Relaxed structures from a DFT study of these cases:
- B in place of one Al atom in the top plane of the Al(111) surface
- B in place of one Al atom 2.4 Å below the Al(111) surface
- B in place of one Al atom 4.7 Å below the Al(111) surface

They can include metastable forms, forms that only their symmetry keeps from distorting, and reference structures, such as a clean host or a free molecule. Many lattices were held, and may come from another functional. Learned potentials proposed many of the starting structures, and made any amorphous part.

A slab (41 Al and 1 B atoms), relaxed in rev-vdW-DF2 with the first 14 atoms held:
42
Lattice="7.553 0 0 -3.7765 6.5411 0 0 0 25.2" pbc="T T F"
Al 4.316 0.623 5.5
Al -0.54 1.557 5.5
Al 2.158 2.492 5.5
Al 4.856 3.426 5.5
Al 0 4.361 5.5
Al 2.697 5.295 5.5
Al -2.158 6.23 5.5
Al 5.935 0.311 7.831
Al 1.079 1.246 7.831
Al 3.776 2.18 7.831
Al -1.079 3.115 7.831
Al 1.618 4.049 7.831
Al 4.316 4.984 7.831
Al -0.54 5.918 7.831
Al 2.702 0.929 10.131
Al 5.389 1.874 10.123
Al 0.56 2.81 10.123
Al 3.233 3.73 10.119
Al -1.613 4.662 10.137
Al 1.071 5.618 10.133
Al -3.77 6.529 10.129
Al -0.546 1.552 12.481
Al 2.149 2.481 12.525
Al 4.852 3.429 12.523
Al 0.028 4.363 12.532
Al 2.709 5.284 12.496
Al -2.165 6.22 12.515
Al 4.312 0.646 12.554
Al 5.878 0.206 14.835
Al -1.102 3.219 14.793
Al 1.118 1.163 14.855
Al 3.707 2.18 14.898
Al 1.66 4.071 14.876
Al 4.334 4.954 14.909
Al -0.54 5.931 14.954
B -0.598 1.537 16.058
Al 3.277 3.816 17.234
Al 2.688 0.922 17.323
Al 5.275 1.831 17.31
Al 0.619 2.817 17.255
Al -1.639 4.756 17.284
Al 1.074 5.529 17.297

A slab (41 Al and 1 B atoms), relaxed in rev-vdW-DF2 with the first 14 atoms held:
42
Lattice="7.553 0 0 -3.7765 6.5411 0 0 0 25.2" pbc="T T F"
Al 4.316 0.623 5.5
Al -0.54 1.557 5.5
Al 2.158 2.492 5.5
Al 4.856 3.426 5.5
Al 0 4.361 5.5
Al 2.697 5.295 5.5
Al -2.158 6.23 5.5
Al 5.935 0.311 7.831
Al 1.079 1.246 7.831
Al 3.776 2.18 7.831
Al -1.079 3.115 7.831
Al 1.618 4.049 7.831
Al 4.316 4.984 7.831
Al -0.54 5.918 7.831
Al 7.552 0 10.125
Al 2.681 0.943 10.128
Al 5.395 1.878 10.139
Al 0.547 2.827 10.122
Al 3.232 3.725 10.12
Al -1.623 4.664 10.143
Al 1.053 5.62 10.118
Al 4.278 0.622 12.478
Al -0.489 1.575 12.455
Al 2.715 5.228 12.464
Al -2.175 6.209 12.534
Al 2.16 2.484 12.565
Al 4.851 3.418 12.591
Al -0.01 4.371 12.575
Al 5.947 0.369 14.586
Al 1.112 1.256 14.924
Al 1.562 4.03 14.884
Al 4.294 4.992 14.936
Al -0.632 5.89 14.936
Al 3.817 2.126 14.97
Al -1.09 3.061 15.008
B 2.557 5.558 16.198
Al 5.769 1.082 17.163
Al 3.269 3.706 17.249
Al 2.858 0.831 17.281
Al -1.727 4.548 17.289
Al 0.549 2.445 17.35
Al 0.838 5.152 17.452

A slab (41 Al and 1 B atoms), relaxed in rev-vdW-DF2 with the first 14 atoms held:
42
Lattice="7.553 0 0 -3.7765 6.5411 0 0 0 25.2" pbc="T T F"
Al 4.316 0.623 5.5
Al -0.54 1.557 5.5
Al 2.158 2.492 5.5
Al 4.856 3.426 5.5
Al 0 4.361 5.5
Al 2.697 5.295 5.5
Al -2.158 6.23 5.5
Al 5.935 0.311 7.831
Al 1.079 1.246 7.831
Al 3.776 2.18 7.831
Al -1.079 3.115 7.831
Al 1.618 4.049 7.831
Al 4.316 4.984 7.831
Al -0.54 5.918 7.831
Al 2.683 0.941 10.127
Al 5.394 1.876 10.131
Al 0.535 2.806 10.131
Al 3.239 3.739 10.12
Al -1.615 4.677 10.148
Al 1.071 5.607 10.144
Al 3.765 6.54 10.142
Al 4.285 0.628 12.484
Al -0.535 1.599 12.53
Al 4.84 3.421 12.521
Al 2.702 5.265 12.531
Al -2.158 6.241 12.498
Al 2.159 2.514 12.556
Al 0.024 4.348 12.611
Al 5.919 0.307 14.772
Al 1.053 1.421 14.879
Al 3.693 2.211 14.887
Al 4.32 5.091 14.851
Al -0.515 5.922 14.887
Al -1.229 3.124 14.98
B 2.086 2.791 16.363
Al 1.475 4.884 16.563
Al 2.623 0.897 17.325
Al 5.301 1.243 17.27
Al 3.873 3.581 17.316
Al -1.253 4.763 17.324
Al 3.803 6.281 17.279
Al 0.178 2.5 17.352

A slab (41 Al and 1 B atoms), relaxed in rev-vdW-DF2 with the first 14 atoms held:
42
Lattice="7.553 0 0 -3.7765 6.5411 0 0 0 25.2" pbc="T T F"
Al 4.316 0.623 5.5
Al -0.54 1.557 5.5
Al 2.158 2.492 5.5
Al 4.856 3.426 5.5
Al 0 4.361 5.5
Al 2.697 5.295 5.5
Al -2.158 6.23 5.5
Al 5.935 0.311 7.831
Al 1.079 1.246 7.831
Al 3.776 2.18 7.831
Al -1.079 3.115 7.831
Al 1.618 4.049 7.831
Al 4.316 4.984 7.831
Al -0.54 5.918 7.831
Al 2.688 0.943 10.131
Al 5.406 1.867 10.131
Al 0.535 2.801 10.142
Al 3.238 3.735 10.121
Al 1.066 5.603 10.118
Al -3.769 6.537 10.133
Al -1.606 4.67 10.152
Al 4.308 0.611 12.463
Al 2.158 2.535 12.549
Al 4.852 3.42 12.503
Al 2.673 5.286 12.5
Al -2.168 6.238 12.498
Al -0.505 1.543 12.551
Al 0.028 4.368 12.598
Al 5.868 0.302 14.791
Al 3.844 2.152 14.815
Al 4.284 4.941 14.809
Al 1.193 1.429 14.905
Al -1.019 3.123 14.933
Al -0.646 5.909 14.86
B 2.84 5.512 16.28
Al 3.16 3.596 17.101
Al 2.807 0.944 17.228
Al 0.946 5.612 17.168
Al 5.387 1.967 17.293
Al 0.514 2.828 17.288
Al -1.588 4.675 17.296
Al 0.283 0.221 17.446

A slab (41 Al and 1 B atoms), relaxed in rev-vdW-DF2 with the first 14 atoms held:
42
Lattice="7.553 0 0 -3.7765 6.5411 0 0 0 25.2" pbc="T T F"
Al 4.316 0.623 5.5
Al -0.54 1.557 5.5
Al 2.158 2.492 5.5
Al 4.856 3.426 5.5
Al 0 4.361 5.5
Al 2.697 5.295 5.5
Al -2.158 6.23 5.5
Al 5.935 0.311 7.831
Al 1.079 1.246 7.831
Al 3.776 2.18 7.831
Al -1.079 3.115 7.831
Al 1.618 4.049 7.831
Al 4.316 4.984 7.831
Al -0.54 5.918 7.831
Al 2.686 0.908 10.132
Al 5.377 1.893 10.133
Al 0.539 2.805 10.108
Al 3.247 3.741 10.114
Al -1.627 4.682 10.115
Al 1.106 5.614 10.131
Al 3.771 6.532 10.111
Al -0.61 1.504 12.475
Al 2.243 2.463 12.475
Al -0.016 4.457 12.475
Al 4.316 0.627 12.581
Al 4.812 3.45 12.557
Al 2.733 5.326 12.554
Al -2.156 6.188 12.552
B 0.54 2.81 13.781
Al 5.906 0.287 14.917
Al 3.817 2.179 14.917
Al 4.316 4.992 14.896
Al -0.553 5.966 14.916
Al 1.101 1.167 15.022
Al -1.165 3.147 15.023
Al 1.682 4.12 15.023
Al 0.029 0.056 17.301
Al 2.679 0.992 17.32
Al 5.449 1.869 17.323
Al 3.181 3.748 17.302
Al -1.592 4.63 17.302
Al 1.045 5.57 17.324

A slab (41 Al and 1 B atoms), relaxed in rev-vdW-DF2 with the first 14 atoms held:
42
Lattice="7.553 0 0 -3.7765 6.5411 0 0 0 25.2" pbc="T T F"
Al 4.316 0.623 5.5
Al -0.54 1.557 5.5
Al 2.158 2.492 5.5
Al 4.856 3.426 5.5
Al 0 4.361 5.5
Al 2.697 5.295 5.5
Al -2.158 6.23 5.5
Al 5.935 0.311 7.831
Al 1.079 1.246 7.831
Al 3.776 2.18 7.831
Al -1.079 3.115 7.831
Al 1.618 4.049 7.831
Al 4.316 4.984 7.831
Al -0.54 5.918 7.831
Al 2.636 0.875 10.137
Al 0.472 2.813 10.129
Al 3.22 3.853 10.068
Al -1.587 4.708 10.139
Al -0.005 0.017 10.165
Al 5.446 1.808 10.15
Al 1.083 5.559 10.164
B 3.739 2.208 11.37
Al 0.018 4.418 12.533
Al -2.187 6.169 12.55
Al -0.501 1.562 12.571
Al 4.912 3.43 12.645
Al 2.61 5.425 12.561
Al 2.084 2.475 12.666
Al 5.898 0.345 14.832
Al -0.532 5.955 14.782
Al 1.072 1.219 14.907
Al 3.772 2.172 14.915
Al -1.059 3.109 14.877
Al 1.635 4.071 14.86
Al 4.292 4.989 14.876
Al 0.566 2.821 17.231
Al -1.614 4.679 17.199
Al 1.06 5.613 17.224
Al 2.669 0.931 17.279
Al 5.405 1.894 17.277
Al 3.25 3.742 17.256
Al 3.741 6.533 17.252

A slab (41 Al and 1 B atoms), relaxed in rev-vdW-DF2 with the first 14 atoms held:
42
Lattice="7.553 0 0 -3.7765 6.5411 0 0 0 25.2" pbc="T T F"
Al 4.316 0.623 5.5
Al -0.54 1.557 5.5
Al 2.158 2.492 5.5
Al 4.856 3.426 5.5
Al 0 4.361 5.5
Al 2.697 5.295 5.5
Al -2.158 6.23 5.5
Al 5.935 0.311 7.831
Al 1.079 1.246 7.831
Al 3.776 2.18 7.831
Al -1.079 3.115 7.831
Al 1.618 4.049 7.831
Al 4.316 4.984 7.831
Al -0.54 5.918 7.831
Al 5.373 1.85 10.108
Al 0.536 2.808 10.104
Al 3.235 3.737 10.103
Al -1.601 4.663 10.127
Al 1.065 5.628 10.15
Al 3.766 6.524 10.125
Al 2.706 0.943 10.153
Al -0.46 1.537 12.442
Al 4.83 3.536 12.428
Al 2.145 2.485 12.501
Al 0.07 4.466 12.487
Al 2.702 5.283 12.489
Al -2.064 6.271 12.496
B 5.326 1.828 13.585
Al 1.108 1.216 14.829
Al 1.611 4.034 14.802
Al 4.293 5.036 14.821
Al -0.586 5.89 14.787
Al 5.908 0.226 14.857
Al 3.685 2.195 14.878
Al -1.044 3.14 14.892
Al 7.502 0.024 17.238
Al 0.512 2.803 17.204
Al 3.237 3.738 17.21
Al -1.635 4.667 17.225
Al 1.048 5.641 17.206
Al 2.696 0.96 17.255
Al 5.377 1.879 17.303
